Relaxed surfaces of Hg5Se4S (R3m)

Miller indices refer to the conventional cell with roughly a = 4.4 Å, c = 53.8 Å. A slab's termination, or an adsorbate's site, needn't be the most stable one. Unless it was free, the lattice is the bulk crystal's, which may come from another functional.

A (11-20) slab (20 Hg, 4 S and 16 Se atoms), relaxed in r2SCAN+rVV10 with the first 20 atoms held:
40
Lattice="7.4596 0 0 2.4865 17.6148 0 0 0 20.6002" pbc="T T F"
Hg 3.73 0.007 9.223
S 1.243 0.743 9.223
Hg 1.243 3.297 9.223
Se 6.216 4.222 9.223
Hg 6.216 6.875 9.223
Se 3.73 7.8 9.223
Hg 3.73 10.453 9.223
Se 8.703 11.377 9.223
Hg 8.703 14.032 9.223
Se 6.216 14.952 9.223
Hg 7.46 0.007 11.377
S 4.973 0.743 11.377
Hg 4.973 3.297 11.377
Se 2.487 4.222 11.377
Hg 2.487 6.875 11.377
Se 7.46 7.8 11.377
Hg 7.46 10.453 11.377
Se 4.973 11.377 11.377
Hg 4.973 14.032 11.377
Se 2.487 14.952 11.377
Se 2.281 4.128 6.888
Se 7.28 7.682 6.906
Se 4.806 11.246 6.907
Se 2.325 14.806 6.901
S 4.899 0.692 7.079
Hg 4.503 3.084 7.593
Hg 2.056 6.597 7.616
Hg 7.039 10.15 7.616
Hg 4.56 13.714 7.618
Hg 9.546 17.244 7.683
Hg 5.817 17.244 12.918
Hg 0.773 3.084 13.007
Hg 5.786 6.597 12.984
Hg 3.309 10.15 12.984
Hg 8.29 13.714 12.982
S 1.169 0.692 13.522
Se 6.011 4.128 13.712
Se 3.55 7.682 13.695
Se 8.536 11.246 13.693
Se 6.055 14.806 13.699

A (11-20) slab with H added as an adsorbate (1 H, 20 Hg, 4 S and 16 Se atoms), relaxed in r2SCAN+rVV10 with the first 20 atoms held:
41
Lattice="7.4596 0 0 2.4865 17.6148 0 0 0 20.6002" pbc="T T F"
Se 2.281 4.128 5.638
Se 7.28 7.682 5.656
Se 4.806 11.246 5.657
Se 2.325 14.806 5.651
S 4.899 0.692 5.829
Hg 4.503 3.084 6.343
Hg 2.056 6.597 6.366
Hg 7.039 10.15 6.366
Hg 4.56 13.714 6.368
Hg 9.546 17.244 6.433
Hg 3.73 0.007 7.973
S 1.243 0.743 7.973
Hg 1.243 3.297 7.973
Se 6.216 4.222 7.973
Hg 6.216 6.875 7.973
Se 3.73 7.8 7.973
Hg 3.73 10.453 7.973
Se 8.703 11.377 7.973
Hg 8.703 14.032 7.973
Se 6.216 14.952 7.973
Se 2.615 4.321 10.042
S 5.093 0.897 10.051
Se 7.485 7.777 10.15
Hg 2.579 17.596 10.145
Hg 7.6 10.488 10.248
Se 5.013 11.337 10.152
Hg 5.026 14.022 10.2
Se 2.466 14.923 10.209
Hg 5.192 3.544 10.341
Hg 2.634 7.052 10.283
Hg 6.555 16.941 11.516
Hg 0.847 3.713 11.722
Hg 3.406 10.223 11.831
Hg 5.834 6.81 11.871
Hg 8.382 13.617 11.853
S 1.61 1.027 11.96
Se 8.566 11.175 12.622
Se 6.084 14.776 12.587
Se 6.08 4.25 12.717
Se 3.558 7.73 12.652
H 0.939 0.541 13.021

A (11-20) slab with H added as an adsorbate (1 H, 20 Hg, 4 S and 16 Se atoms), relaxed in r2SCAN+rVV10 with the first 20 atoms held:
41
Lattice="7.4596 0 0 2.4865 17.6148 0 0 0 20.6002" pbc="T T F"
Se 2.281 4.128 5.638
Se 7.28 7.682 5.656
Se 4.806 11.246 5.657
Se 2.325 14.806 5.651
S 4.899 0.692 5.829
Hg 4.503 3.084 6.343
Hg 2.056 6.597 6.366
Hg 7.039 10.15 6.366
Hg 4.56 13.714 6.368
Hg 9.546 17.244 6.433
Hg 3.73 0.007 7.973
S 1.243 0.743 7.973
Hg 1.243 3.297 7.973
Se 6.216 4.222 7.973
Hg 6.216 6.875 7.973
Se 3.73 7.8 7.973
Hg 3.73 10.453 7.973
Se 8.703 11.377 7.973
Hg 8.703 14.032 7.973
Se 6.216 14.952 7.973
S 5.089 0.819 10.062
Se 2.543 4.24 10.114
Se 7.487 7.772 10.147
Se 2.568 14.972 10.129
Hg 0.179 0.065 10.243
Hg 7.555 10.472 10.227
Se 4.988 11.364 10.184
Hg 5.092 14.038 10.218
Hg 5.163 3.474 10.269
Hg 2.616 6.961 10.259
Hg 3.25 0.604 11.532
Hg 8.712 13.492 11.739
Hg 0.804 3.418 11.799
Hg 5.846 6.718 11.829
Hg 3.419 10.129 11.83
Se 6.531 15.188 12.185
S 1.118 0.883 12.472
Se 3.564 7.668 12.623
Se 8.566 11.15 12.618
Se 6.002 4.205 12.655
H 5.82 14.495 13.269

A (11-20) slab (20 Hg, 4 S and 16 Se atoms), relaxed in r2SCAN+rVV10 with the first 20 atoms held:
40
Lattice="7.4596 0 0 2.4865 17.6148 0 0 0 20.6002" pbc="T T F"
Se 2.281 4.128 5.638
Se 7.28 7.682 5.656
Se 4.806 11.246 5.657
Se 2.325 14.806 5.651
S 4.899 0.692 5.829
Hg 4.503 3.084 6.343
Hg 2.056 6.597 6.366
Hg 7.039 10.15 6.366
Hg 4.56 13.714 6.368
Hg 9.546 17.244 6.433
Hg 3.73 0.007 7.973
S 1.243 0.743 7.973
Hg 1.243 3.297 7.973
Se 6.216 4.222 7.973
Hg 6.216 6.875 7.973
Se 3.73 7.8 7.973
Hg 3.73 10.453 7.973
Se 8.703 11.377 7.973
Hg 8.703 14.032 7.973
Se 6.216 14.952 7.973
S 5.048 0.827 10.046
Se 2.547 4.304 10.074
Se 7.504 7.856 10.101
Se 5.028 11.411 10.104
Se 2.531 14.938 10.112
Hg 0.05 0.015 10.211
Hg 5.082 3.425 10.289
Hg 2.593 7.002 10.293
Hg 7.586 10.56 10.289
Hg 5.101 14.108 10.275
Hg 5.945 17.359 11.626
Hg 0.92 3.148 11.739
Hg 5.919 6.67 11.775
Hg 3.444 10.227 11.78
Hg 8.379 13.778 11.797
S 1.265 0.741 12.291
Se 6.163 14.929 12.531
Se 6.159 4.197 12.553
Se 3.677 7.757 12.557
Se 8.658 11.311 12.56
